Relaxed structures: P-6m2 WN(0001) on R-3m Ba3P2O8(0001)

4 cells of WN(0001) on 1 of Ba3P2O8(0001), with [2-1-10] along [1-210]; the film is strained by −2.0% and −2.0% in the plane and +1.6% along its normal. The learned potential PET-MAD placed the film on the substrate, for up to three pairs of terminations. DFT then relaxed up to 6 Å on each side of the interface, with the rest of the substrate held and the rest of the film rigid, and the same atoms of each slab alone.

The interface (9 Ba, 16 N, 24 O, 6 P and 16 W atoms), relaxed in r2SCAN+rVV10:
71
Lattice="5.575 0 0 -2.7875 4.8281 0 0 0 44.8" pbc="T T F"
Ba -2.787 4.827 6.686
O 2.78 0.162 7.112
O 1.535 2.341 7.119
O 4.044 2.331 7.12
P 2.786 1.609 7.655
O 2.785 1.602 9.198
Ba 0.001 3.222 9.156
O -2.787 4.827 9.21
P 0 0 10.75
O 0 1.455 11.272
O -1.528 4.101 11.272
O 1.528 4.101 11.272
Ba 2.787 1.609 11.812
Ba 0 3.219 13.538
O 1.26 0.727 14.078
O 4.315 0.727 14.078
O 2.788 3.373 14.078
P 0 0 14.608
O 0 0 16.142
Ba 2.787 1.609 16.159
O 0 3.219 16.175
P 0 3.219 17.709
O -1.26 2.491 18.239
O 1.26 2.491 18.239
O 0 4.673 18.239
Ba 0 0 18.78
Ba 2.787 1.609 20.505
O -0.001 1.763 21.04
O -1.264 3.949 21.039
O 1.261 3.949 21.039
P -0.001 3.221 21.568
O 2.785 1.615 23.12
O -0.002 3.223 23.104
Ba -0.002 0.002 23.178
P 2.785 1.614 24.671
O 1.528 0.889 25.183
O 4.042 0.888 25.183
O 2.786 3.065 25.184
Ba -0.003 3.226 25.776
N -0.009 0.031 28.278
N 2.779 0.025 28.263
N -1.397 2.448 28.264
N 1.381 2.448 28.264
W -0.007 1.635 29.445
W 2.781 1.639 29.421
W -1.404 4.056 29.443
W 1.391 4.056 29.443
N 2.778 0.032 30.94
N -1.404 2.446 30.939
N 1.386 2.445 30.94
N -0.009 0.031 30.952
W -0.008 1.644 32.359
W 2.781 1.639 32.352
W -1.397 4.051 32.359
W 1.383 4.051 32.358
N -0.014 0.034 33.812
N 2.774 0.034 33.812
N -1.408 2.448 33.812
N 1.38 2.448 33.812
W -0.013 1.647 35.281
W 2.774 1.647 35.281
W -1.407 4.061 35.281
W 1.38 4.061 35.281
N -0.014 0.038 36.685
N 2.774 0.038 36.685
N -1.408 2.452 36.685
N 1.38 2.452 36.685
W -0.016 1.649 38.124
W 2.772 1.649 38.124
W -1.409 4.063 38.124
W 1.378 4.063 38.124

The strained slab of P-6m2 WN(0001) alone (16 N and 16 W atoms), relaxed in r2SCAN+rVV10:
32
Lattice="5.575 0 0 -2.7875 4.8281 0 0 0 23.04" pbc="T T F"
N -0.011 0.03 6.591
N 2.776 0.03 6.591
N -1.405 2.444 6.591
N 1.383 2.444 6.591
W -0.01 1.639 7.744
W 2.777 1.639 7.744
W -1.404 4.053 7.744
W 1.383 4.053 7.744
N -0.013 0.031 9.267
N 2.775 0.031 9.267
N -1.406 2.445 9.267
N 1.381 2.445 9.267
W -0.011 1.639 10.672
W 2.776 1.639 10.672
W -1.405 4.053 10.672
W 1.382 4.053 10.672
N -0.016 0.033 12.127
N 2.772 0.033 12.127
N -1.41 2.447 12.127
N 1.378 2.447 12.127
W -0.015 1.646 13.596
W 2.772 1.646 13.596
W -1.409 4.06 13.596
W 1.379 4.06 13.596
N -0.016 0.037 15
N 2.772 0.037 15
N -1.409 2.451 15
N 1.378 2.451 15
W -0.018 1.648 16.439
W 2.77 1.648 16.439
W -1.411 4.062 16.439
W 1.376 4.062 16.439

The interface (9 Ba, 16 N, 24 O, 6 P and 16 W atoms), relaxed in r2SCAN+rVV10:
71
Lattice="5.575 0 0 -2.7875 4.8281 0 0 0 46.08" pbc="T T F"
Ba -2.787 4.827 6.995
O 2.78 0.162 7.421
O 1.535 2.341 7.428
O 4.044 2.331 7.429
P 2.786 1.609 7.964
O 2.785 1.602 9.507
Ba 0.001 3.222 9.465
O -2.787 4.827 9.519
P 0 0 11.059
O 0 1.455 11.581
O -1.528 4.101 11.581
O 1.528 4.101 11.581
Ba 2.787 1.609 12.121
Ba 0 3.219 13.847
O 1.26 0.727 14.387
O 4.315 0.727 14.387
O 2.788 3.373 14.387
P 0 0 14.917
O 0 0 16.451
Ba 2.787 1.609 16.468
O 0 3.219 16.484
P 0 3.219 18.018
O -1.26 2.491 18.548
O 1.26 2.491 18.548
O 0 4.673 18.548
Ba 0 0 19.089
Ba 2.787 1.609 20.814
O 0 1.758 21.344
O -1.265 3.95 21.343
O 1.266 3.95 21.346
P 0 3.219 21.86
O -0.002 3.218 23.396
Ba 0.004 0.001 23.507
O 2.784 1.609 23.507
P 2.789 1.61 25.054
O 1.531 0.883 25.588
O 4.049 0.883 25.581
O 2.79 3.064 25.583
Ba 0.002 3.22 25.924
W 1.4 0.811 29.127
W 4.194 0.809 29.134
W 2.794 3.227 29.127
W 0.01 3.224 29.225
N 0.004 1.594 30.61
N 2.788 1.62 30.587
N -1.409 4.043 30.608
N 1.419 4.044 30.61
W 1.415 0.81 32.037
W 4.177 0.818 32.038
W 0.012 3.224 32.046
W 2.803 3.214 32.037
N 0.021 1.609 33.508
N 2.807 1.609 33.512
N -1.368 4.02 33.512
N 1.414 4.022 33.508
W 1.422 0.799 34.962
W 4.21 0.799 34.962
W 0.028 3.213 34.962
W 2.816 3.213 34.962
N 0.028 1.605 36.358
N 2.816 1.605 36.358
N -1.365 4.019 36.358
N 1.422 4.019 36.358
W 1.422 0.803 37.883
W 4.21 0.803 37.883
W 0.028 3.217 37.883
W 2.816 3.217 37.883
N 0.027 1.61 39.038
N 2.815 1.61 39.038
N -1.367 4.024 39.038
N 1.421 4.024 39.038

The strained slab of P-6m2 WN(0001) alone (16 N and 16 W atoms), relaxed in r2SCAN+rVV10:
32
Lattice="5.575 0 0 -2.7875 4.8281 0 0 0 23.04" pbc="T T F"
W 1.379 0.82 6.56
W 4.167 0.82 6.56
W -0.014 3.234 6.56
W 2.773 3.234 6.56
N -0.02 1.628 8.01
N 2.767 1.628 8.01
N -1.414 4.042 8.01
N 1.373 4.042 8.01
W 1.385 0.817 9.441
W 4.172 0.817 9.441
W -0.009 3.231 9.441
W 2.779 3.231 9.441
N 0.002 1.615 10.907
N 2.789 1.616 10.907
N -1.392 4.03 10.907
N 1.395 4.03 10.907
W 1.402 0.807 12.362
W 4.19 0.807 12.362
W 0.008 3.221 12.362
W 2.796 3.221 12.362
N 0.008 1.613 13.758
N 2.796 1.613 13.758
N -1.386 4.027 13.758
N 1.402 4.027 13.758
W 1.402 0.811 15.284
W 4.189 0.811 15.284
W 0.008 3.225 15.284
W 2.796 3.225 15.284
N 0.007 1.617 16.439
N 2.794 1.617 16.439
N -1.387 4.031 16.439
N 1.401 4.031 16.439
